Relaxed surfaces of Ca2HfO4 (Pbca)

Miller indices refer to the conventional cell with roughly a = 5.5 Å, b = 5.8 Å, c = 11.8 Å. A slab's termination, or an adsorbate's site, needn't be the most stable one. Unless it was free, the lattice is the bulk crystal's, which may come from another functional.

A (111) slab (24 Ca, 12 Hf and 48 O atoms), relaxed in r2SCAN with the first 32 atoms held:
84
Lattice="8.065 0 0 3.9429 12.5084 0 0 0 26.2255" pbc="T T F"
O 6.557 3.93 11.069
O 3.658 10.179 11.083
O 1.687 4.681 11.34
O 8.529 10.939 11.326
Ca 3.937 6.125 11.544
Ca 7.885 6.098 11.626
O 2.356 1.952 11.949
Ca 6.279 12.209 12.046
Ca 10.395 12.237 11.965
O 8.703 8.098 12.266
O 6.136 9.667 12.587
O 5.635 1.703 12.678
O 4.165 4.168 12.845
O 3.917 7.849 12.995
Hf 2.151 3.655 13.113
Hf 6.183 3.655 13.113
Hf 4.122 9.91 13.113
Hf 8.155 9.91 13.113
O 4.327 11.97 13.23
O 8.202 3.143 13.381
O 6.731 5.608 13.548
O 10.173 10.152 13.638
O 7.607 11.722 13.959
Ca 10.031 7.611 14.179
O 1.946 5.359 14.277
Ca 5.914 7.583 14.261
Ca 4.481 1.213 14.6
Ca 8.429 1.185 14.681
O 2.615 2.63 14.886
O 7.78 8.88 14.899
O 4.586 9.64 15.143
O 5.809 3.381 15.156
O 6.056 6.067 7.557
O 4.235 12.324 7.576
Ca 4.23 7.139 8.1
Ca 7.935 7.18 8.059
Ca 6.376 0.876 8.192
Ca 2.055 0.916 8.277
O 5.977 2.937 8.654
O 4.35 9.177 8.703
O 10.014 10.93 8.84
O 1.669 2.937 8.944
O 10.198 6.865 8.868
O 4.193 0.582 8.961
O 7.843 9.12 9.132
Hf 4.009 11.118 9.137
Hf 6.083 4.821 9.153
O 8.069 5.341 9.277
Hf 1.95 4.812 9.387
Hf 8.098 11.112 9.418
O 3.986 4.793 9.568
O 6.049 11.406 9.733
O 7.598 0.456 10.167
Ca 10.027 8.858 10.189
O 5.787 6.706 10.376
Ca 5.874 8.929 10.405
Ca 4.418 2.504 10.568
Ca 8.303 2.464 10.791
Ca 4.063 4.847 15.434
Ca 7.948 4.806 15.657
O 6.579 0.605 15.849
Ca 10.435 10.891 15.821
Ca 6.282 10.961 16.036
O 4.768 6.855 16.059
O 10.26 8.413 16.493
O 8.381 2.518 16.657
Hf 2.352 2.499 16.839
Hf 8.211 8.707 16.807
O 4.297 1.97 16.949
Hf 6.284 2.49 17.072
Hf 4.235 8.701 17.088
O 8.466 10.7 17.094
O 2.632 4.374 17.281
O 8.174 6.729 17.264
O 2.169 0.446 17.358
O 6.295 8.89 17.385
O 3.895 10.642 17.522
O 6.389 4.373 17.572
Ca 2.246 6.395 17.948
Ca 5.99 6.435 18.034
Ca 0.072 0.172 18.126
Ca 4.431 0.131 18.167
O 4.009 7.496 18.649
O 6.31 1.244 18.668

A (113) slab (32 Ca, 16 Hf and 64 O atoms), relaxed in r2SCAN:
112
Lattice="8.065 0 0 3.7636 16.9258 0 0 0 26.0182" pbc="T T F"
O 3.905 14.856 7.821
O 2.237 0.698 7.912
O 1.908 6.46 7.906
O 4.011 9.199 7.977
O 8.047 13.238 8.234
O 5.997 4.794 8.377
O 5.991 11.321 8.389
O 8.227 3.002 8.55
Ca 5.708 13.805 8.458
Ca 8.278 5.326 8.572
Ca 3.789 5.526 8.56
Ca 1.97 8.492 8.597
Ca 10.273 13.806 8.63
Hf 2.098 2.419 8.79
O 4.26 2.327 8.861
Hf 4.083 10.943 8.937
O 10.004 11.024 8.878
Ca 4.195 16.645 8.913
Ca 5.792 8.373 8.965
Hf 7.959 11.449 8.982
Ca 7.847 16.796 9.048
Hf 6.176 2.949 9.098
O 7.735 9.323 9.712
O 6.679 1.002 9.845
O 3.97 12.797 9.801
O 2.523 4.181 9.918
O 4.511 6.954 10.146
O 9.427 15.282 10.124
O 6.248 15.404 10.114
O 1.81 1.481 10.48
O 7.891 6.422 10.523
O 4.519 9.997 10.595
O 7.92 12.013 10.833
O 2.059 8.346 10.948
O 6.055 3.492 10.977
Ca 3.85 2.701 11.342
O 4.17 0.406 11.443
Ca 7.933 14.179 11.445
Ca 5.965 5.697 11.495
Hf 8.122 8.214 11.486
Hf 9.961 16.729 11.465
Ca 1.879 5.614 11.568
Ca 10.021 10.853 11.555
O 3.925 16.173 11.585
Ca 8.121 2.358 11.689
Hf 3.994 8.257 11.692
Hf 5.948 16.713 11.733
Ca 4.12 13.826 11.786
Ca 6.331 10.766 11.904
O 6.084 8.229 12.113
O 8.323 9.867 12.727
O 10.525 12.598 12.807
O 8.761 4.135 12.853
O 3.569 6.653 12.867
O 6.631 1.179 12.979
O 5.556 12.507 13.039
O 6.479 15.262 13.03
O 9.472 15.35 12.988
O 1.662 1.089 13.211
O 8.618 7.034 13.151
O 3.426 9.552 13.165
O 3.864 3.82 13.291
O 6.103 5.457 13.905
Ca 5.856 2.921 14.115
Ca 3.766 16.786 14.232
Hf 8.193 5.429 14.326
Ca 4.066 11.329 14.329
Hf 10.003 13.899 14.285
Ca 2.243 8.073 14.45
O 3.961 14.439 14.433
Ca 2.166 2.834 14.464
Hf 4.066 5.473 14.532
Ca 6.222 7.99 14.523
O 8.017 13.28 14.575
Hf 5.99 13.883 14.553
Ca 8.018 16.434 14.573
Ca 8.337 10.985 14.676
O 6.132 10.195 15.042
O 2.063 5.341 15.071
O 4.267 1.674 15.186
O 7.668 3.69 15.424
O 4.296 7.264 15.496
O 10.377 12.206 15.538
O 7.676 6.732 15.872
O 9.702 15.209 15.904
O 6.524 15.33 15.894
O 9.664 9.505 16.1
O 8.217 0.889 16.217
O 5.508 12.685 16.174
O 4.452 4.364 16.306
Hf 6.011 10.738 16.92
Hf 4.228 2.238 17.036
Ca 8.103 13.817 16.97
O 2.183 2.662 17.14
Hf 8.105 2.743 17.082
Ca 6.395 5.314 17.053
Ca 3.69 13.967 17.105
Hf 10.089 11.267 17.228
O 7.927 11.36 17.157
Ca 2.152 5.194 17.421
Ca 3.91 8.361 17.447
Ca 5.678 16.806 17.388
Ca 8.399 8.161 17.458
O 3.96 10.684 17.468
O 6.197 2.365 17.629
O 6.191 8.892 17.642
Ca 10.243 16.807 17.56
O 4.14 0.448 17.785
O 8.176 4.487 18.042
O 2.214 7.227 18.113
O 9.95 12.989 18.106
O 3.98 15.757 18.197

A (113) slab (32 Ca, 16 Hf and 64 O atoms), relaxed in r2SCAN:
112
Lattice="8.065 0 0 3.7636 16.9258 0 0 0 26.6265" pbc="T T F"
O 8.19 3.6 7.814
O 8.326 7.075 8.032
O 2.102 0.566 8.231
O 4.085 3.637 8.222
O 5.929 11.862 8.378
O 9.855 15.846 8.405
Ca 2.073 2.69 8.654
Ca 6.151 2.893 8.801
O 6.104 5.461 8.837
Ca 4.001 16.619 8.796
Hf 8.154 5.242 8.865
Ca 7.773 16.755 8.904
Ca 6.455 7.725 9.129
O 4.089 14.305 9.051
O 8.143 13.372 9.166
Hf 5.981 13.636 9.248
Hf 4.153 5.276 9.262
Hf 10.05 14.119 9.288
Ca 1.881 7.663 9.395
Ca 7.933 11.074 9.435
O 2.091 5.333 9.52
Ca 4.392 10.794 9.532
O 4.169 7.415 9.65
O 10.639 12.175 10.152
O 4.845 1.428 10.278
O 6.599 15.322 10.318
O 7.658 3.743 10.388
O 9.523 9.589 10.44
O 6.321 9.728 10.406
O 7.848 6.672 10.697
O 8.044 0.692 10.841
O 4.467 4.513 11.04
O 5.675 12.696 10.975
O 9.918 14.789 11.104
O 2.182 2.541 11.25
Ca 7.864 13.918 11.688
Ca 6.081 0.053 11.811
Hf 10.127 11.049 11.814
Ca 5.773 16.86 11.838
Hf 4.194 2.542 11.893
Hf 8.233 2.481 11.855
Ca 2.181 5.004 11.895
Ca 6.603 5.135 11.869
O 4.078 10.395 11.902
O 8.076 11.57 11.881
Ca 3.814 13.81 11.893
Ca 4.422 8.05 11.968
Ca 8.285 8.334 12.021
Hf 6.079 10.972 12.144
O 6.206 2.475 12.521
O 2.43 7.167 12.709
O 3.84 0.833 13.006
O 8.453 4.232 12.988
O 4.715 15.353 13.148
O 6.599 9.333 13.225
O 10.627 12.453 13.24
O 5.682 6.637 13.387
O 9.71 9.756 13.402
O 3.529 3.736 13.479
O 0.64 1.331 13.62
O 7.857 14.858 13.638
O 5.814 11.922 13.917
O 10.103 16.615 14.106
Hf 2.165 8.118 14.483
Ca 8.024 10.755 14.605
Ca 4.431 5.279 14.734
O 8.233 7.519 14.745
O 4.166 8.694 14.724
Ca 3.822 11.039 14.659
Ca 6.063 14.086 14.731
Hf 4.051 16.547 14.733
Ca 6.465 2.111 14.816
Ca 2.471 2.229 14.788
Hf 6.182 8.04 14.813
Ca 9.707 13.955 14.758
Hf 8.076 16.608 14.772
Ca 8.445 5.171 14.939
O 6.062 16.548 15.376
O 6.391 4.3 15.522
O 3.778 14.577 15.587
O 2.57 6.393 15.652
O 4.502 1.472 15.785
O 8.461 12.417 15.929
O 9.988 9.362 16.22
O 6.786 9.5 16.187
O 8.651 15.346 16.239
O 7.701 0.736 16.349
O 1.646 3.768 16.309
O 5.671 6.914 16.475
O 4.075 11.675 16.977
Ca 3.852 8.295 17.095
O 6.153 13.757 17.107
Ca 8.377 8.015 17.191
Ca 6.363 11.426 17.231
Hf 6.259 4.97 17.338
Hf 2.263 5.453 17.378
Hf 4.091 13.814 17.365
O 8.166 5.717 17.461
Ca 9.855 11.365 17.497
O 4.155 4.784 17.575
Ca 8.536 2.334 17.723
Ca 4.244 2.471 17.831
O 10.205 13.628 17.79
Hf 8.156 13.848 17.762
Ca 10.158 16.196 17.826
Ca 6.171 16.4 17.972
O 6.454 3.243 18.222
O 2.315 7.227 18.248
O 2.378 1.597 18.395
O 4.159 15.453 18.404
O 7.983 12.014 18.595
O 8.119 15.49 18.813

A (121) slab (40 Ca, 20 Hf and 80 O atoms), relaxed in r2SCAN with the first 54 atoms held:
140
Lattice="12.6666 0 0 5.021 12.116 0 0 0 28.1005" pbc="T T F"
O 7.178 5.309 11.681
O 15.491 10.529 11.777
O 12.98 5.251 11.946
Ca 5.044 9.031 11.921
Ca 9.156 0.649 11.996
O 8.369 2.749 12.222
O 4.765 6.816 12.228
O 12.057 8.82 12.16
Ca 2.716 2.842 12.527
Hf 8.958 4.698 12.612
Hf 11.468 10.756 12.612
Ca 15.2 6.555 12.698
O 13.151 2.581 12.997
O 9.547 6.648 13.003
O 5.859 0.577 13.065
Ca 8.76 8.747 13.229
Ca 0.205 0.366 13.304
O 4.936 4.146 13.279
O 7.446 10.983 13.448
O 10.738 4.088 13.544
Ca 6.646 2.581 13.728
O 13.248 10.926 13.713
O 10.641 0.409 13.84
Hf 12.781 4.426 13.867
O 14.921 8.444 13.894
Hf 15.291 10.484 13.867
Ca 6.249 6.272 14.005
O 4.667 10.043 14.02
O 2.157 4.765 14.189
O 10.47 9.985 14.286
Ca 12.69 8.487 14.43
Ca 4.135 0.105 14.505
O 7.959 4.707 14.455
O 3.348 2.205 14.731
O 12.41 6.272 14.736
O 7.036 8.276 14.669
Ca 10.361 2.298 15.036
Hf 3.937 4.155 15.121
Hf 6.447 10.213 15.121
Ca 10.179 6.011 15.206
O 8.13 2.037 15.506
O 4.526 6.104 15.511
O 0.838 0.033 15.573
Ca 3.739 8.204 15.737
O 12.581 3.602 15.787
Ca 12.872 11.938 15.813
O 15.092 10.44 15.956
O 5.717 3.544 16.053
Ca 1.625 2.037 16.237
O 8.227 10.382 16.222
O 10.641 11.981 16.348
Hf 7.76 3.883 16.375
O 9.9 7.9 16.402
Hf 10.27 9.941 16.375
Ca 12.865 4.294 7.702
O 10.772 3.778 7.874
Ca 6.008 10.307 8.186
O 2.307 5.358 8.29
Ca 10.379 1.534 8.392
O 17.483 12.097 8.426
O 8.137 5.2 8.693
O 8.249 1.546 8.813
O 10.624 12.061 8.838
Ca 4.008 4.031 8.868
Hf 10.043 5.412 8.925
O 12.273 9.768 8.872
Hf 12.542 11.746 9.004
Ca 3.58 7.312 9.05
O 14.676 11.266 9.065
O 12.182 5.813 9.219
Ca 10.047 9.765 9.267
O 7.798 10.661 9.257
O 5.191 5.875 9.491
O 4.467 9.344 9.457
O 13.479 3.326 9.633
O 9.744 7.361 9.557
Ca 1.074 1.149 9.894
Ca 7.647 3.364 9.927
Hf 16.384 11.236 10.041
Hf 13.967 5.373 10.123
Ca 7.481 6.962 10.075
O 5.413 3.157 10.406
O 14.613 7.258 10.541
O 11.136 1.154 10.585
Ca 13.681 9.326 10.581
Ca 5.12 0.904 10.794
O 9.983 4.673 10.773
O 3.078 4.643 11.04
O 12.472 11.633 11
O 2.89 0.907 11.247
Ca 11.697 3.223 11.249
O 5.589 11.352 11.19
Hf 7.635 10.885 11.269
Hf 5.146 5.021 11.372
Ca 11.226 6.893 11.399
O 7.252 8.866 11.462
O 9.695 10.563 11.492
Ca 13.832 5.703 16.507
O 12.3 9.498 16.519
O 9.787 4.198 16.659
O 5.546 9.261 16.787
Ca 7.692 7.915 16.92
O 2.976 4.227 17.007
O 14.611 7.686 17.142
Ca 16.748 11.703 17.105
O 10.857 1.623 17.235
O 7.4 5.701 17.326
Ca 5.295 1.769 17.421
Hf 11.509 3.5 17.645
Hf 14.087 9.703 17.715
Ca 5.195 5.525 17.808
O 3.109 1.537 18.027
O 12.135 5.531 18.004
Ca 11.573 7.681 18.132
O 13.487 11.601 18.117
O 7.465 2.946 18.246
Ca 7.687 11.455 18.27
O 13.401 3.064 18.522
O 10.126 9.915 18.467
O 15.937 9.723 18.648
Hf 5.269 9.321 18.749
O 5.587 11.296 18.744
Hf 2.714 3.455 18.798
Ca 9.163 1.456 18.879
O 4.749 7.36 18.958
O 4.773 3.483 19.24
Ca 8.983 5.173 19.211
O 7.358 9.152 19.171
Ca 15.206 7.388 19.345
O 13.16 8.886 19.311
O 10.642 3.577 19.444
O 9.953 7.174 19.682
O 2.139 5.113 19.795
Ca 11.88 10.925 19.928
Hf 6.58 2.981 20.041
Ca 12.605 4.741 20.026
Hf 9.237 8.961 19.964
O 7.136 1.124 20.288
O 7.61 4.374 20.737
O 10.152 10.073 21.174
